Relaxed surfaces of RhPdAl2 (Fm-3m)

Miller indices refer to the conventional cell with roughly a = 6.0 Å. A slab's termination, or an adsorbate's site, needn't be the most stable one. Unless it was free, the lattice is the bulk crystal's, which may come from another functional.

A (110) slab (14 Al, 7 Pd and 7 Rh atoms), relaxed in PBEsol:
28
Lattice="4.2567 0 0 0 6.0199 0 0 0 27.1101" pbc="T T F"
Al 2.128 1.468 7.09
Al 2.128 4.552 7.09
Rh 0 0 7.315
Pd 0 3.01 7.256
Al 0 1.506 9.277
Al 0 4.514 9.277
Pd 2.128 0 9.368
Rh 2.128 3.01 9.364
Rh 0 0 11.441
Al 2.128 1.51 11.439
Pd 0 3.01 11.413
Al 2.128 4.51 11.439
Pd 2.128 0 13.555
Al 0 1.512 13.555
Rh 2.128 3.01 13.555
Al 0 4.508 13.555
Rh 0 0 15.669
Al 2.128 1.51 15.671
Pd 0 3.01 15.697
Al 2.128 4.51 15.671
Pd 2.128 0 17.742
Rh 2.128 3.01 17.746
Al 0 1.506 17.833
Al 0 4.514 17.833
Rh 0 0 19.795
Pd 0 3.01 19.854
Al 2.128 1.468 20.02
Al 2.128 4.552 20.02

A (111) slab (16 Al, 8 Pd and 8 Rh atoms), relaxed in PBEsol:
32
Lattice="4.2567 0 0 0 7.3728 0 0 0 28.2424" pbc="T T F"
Pd 0 2.463 7.478
Al 2.128 1.207 8.006
Al 0 4.917 8.086
Rh 2.128 3.712 9.001
Rh 0 7.352 9.008
Al 2.128 6.149 9.542
Al 0 2.46 9.847
Pd 2.128 1.206 10.685
Pd 0 4.936 10.687
Al 2.128 3.691 11.499
Al 0 7.367 11.52
Rh 0 2.463 12.397
Rh 2.128 6.136 12.373
Al 2.128 1.219 13.252
Al 0 4.924 13.281
Pd 0 0.008 14.131
Pd 2.128 3.678 14.111
Al 0 2.467 14.99
Al 2.128 6.135 14.961
Rh 2.128 1.223 15.845
Rh 0 4.924 15.87
Al 2.128 3.693 16.722
Al 0 7.368 16.743
Pd 0 2.481 17.557
Pd 2.128 6.123 17.556
Al 2.128 1.227 18.396
Al 0 4.911 18.7
Rh 2.128 3.707 19.235
Rh 0 7.347 19.242
Al 0 2.48 20.237
Al 2.128 6.142 20.156
Pd 2.128 1.224 20.764

A (331) slab (32 Al, 16 Pd and 16 Rh atoms), relaxed in PBEsol:
64
Lattice="8.5134 0 0 2.1284 9.2773 0 0 0 25.3885" pbc="T T F"
Pd 4.255 2.724 7.449
Al 2.134 1.377 7.616
Al 6.379 1.382 7.616
Al 4.256 7.804 8.102
Al 8.513 7.803 8.093
Rh 2.126 9.238 8.071
Rh 6.386 9.205 8.06
Pd 2.117 6.359 8.622
Pd 6.396 6.364 8.635
Al 4.255 4.878 8.749
Al 8.514 4.853 8.814
Rh 2.113 3.431 9.319
Rh 6.4 3.444 9.315
Al 8.512 2.043 9.378
Al 4.258 1.911 9.674
Pd 6.413 0.505 10.05
Pd 2.099 0.501 10.051
Al 2.128 8.287 10.3
Al 6.384 8.294 10.294
Rh 4.253 6.842 10.657
Rh 8.516 6.852 10.668
Al 2.129 5.388 10.923
Al 6.384 5.384 10.945
Pd 4.253 3.935 11.327
Pd 8.517 3.908 11.308
Al 2.119 2.453 11.657
Al 6.394 2.464 11.653
Rh 4.265 0.981 12.06
Rh 8.506 0.985 12.058
Al 4.25 8.776 12.375
Al 8.519 8.784 12.383
Pd 2.129 7.315 12.7
Pd 6.384 7.333 12.688
Al 4.263 5.873 13.014
Al 8.508 5.865 13.005
Rh 2.12 4.39 13.329
Rh 6.393 4.386 13.33
Al 4.266 2.918 13.731
Al 8.504 2.907 13.735
Pd 2.132 1.436 14.061
Pd 6.382 1.463 14.08
Al 2.129 9.265 14.444
Al 6.384 9.26 14.466
Rh 4.26 7.806 14.732
Rh 8.511 7.796 14.72
Al 2.129 6.354 15.094
Al 6.385 6.361 15.088
Pd 4.286 4.87 15.338
Pd 8.485 4.866 15.339
Al 2.127 3.46 15.715
Al 6.387 3.328 16.011
Rh 4.272 1.94 16.069
Rh 8.499 1.927 16.073
Al 2.13 0.493 16.64
Al 6.385 0.518 16.575
Pd 2.118 8.285 16.754
Pd 6.397 8.289 16.766
Rh 2.127 5.443 17.329
Rh 6.387 5.411 17.317
Al 4.257 6.844 17.287
Al 8.514 6.846 17.296
Al 4.251 3.994 17.773
Al 8.52 3.989 17.773
Pd 2.13 2.647 17.94

A (221) slab (22 Al, 11 Pd and 11 Rh atoms), relaxed in PBEsol:
44
Lattice="4.2567 0 0 0 12.7701 0 0 0 25.3765" pbc="T T F"
Al 2.128 1.376 7.385
Rh 0 0.021 7.897
Pd 2.128 6.233 7.917
Al 2.128 11.369 8.056
Al 0 4.917 8.173
Pd 0 9.997 8.718
Rh 2.128 3.505 8.838
Al 2.128 8.515 9.014
Al 0 2.186 9.063
Rh 0 7.157 9.699
Pd 2.128 0.739 9.843
Al 2.128 5.702 10.227
Al 0 12.073 10.204
Rh 2.128 10.691 10.687
Pd 0 4.265 10.758
Al 0 9.255 11.113
Al 2.128 2.84 11.252
Pd 2.128 7.87 11.638
Rh 0 1.423 11.766
Al 0 6.416 12.131
Al 2.128 12.75 12.249
Rh 2.128 4.966 12.688
Pd 0 11.351 12.688
Al 2.128 9.953 13.128
Al 0 3.516 13.245
Rh 0 8.51 13.611
Pd 2.128 2.062 13.738
Al 2.128 7.092 14.124
Al 0 0.677 14.263
Pd 0 5.668 14.618
Rh 2.128 12.011 14.689
Al 2.128 4.23 15.15
Al 0 10.63 15.172
Pd 2.128 9.193 15.534
Rh 0 2.776 15.677
Al 0 7.746 16.313
Al 2.128 1.417 16.362
Rh 2.128 6.427 16.538
Pd 0 12.706 16.658
Al 0 5.015 17.204
Al 2.128 11.334 17.321
Pd 2.128 3.699 17.459
Rh 0 9.911 17.479
Al 2.128 8.556 17.991
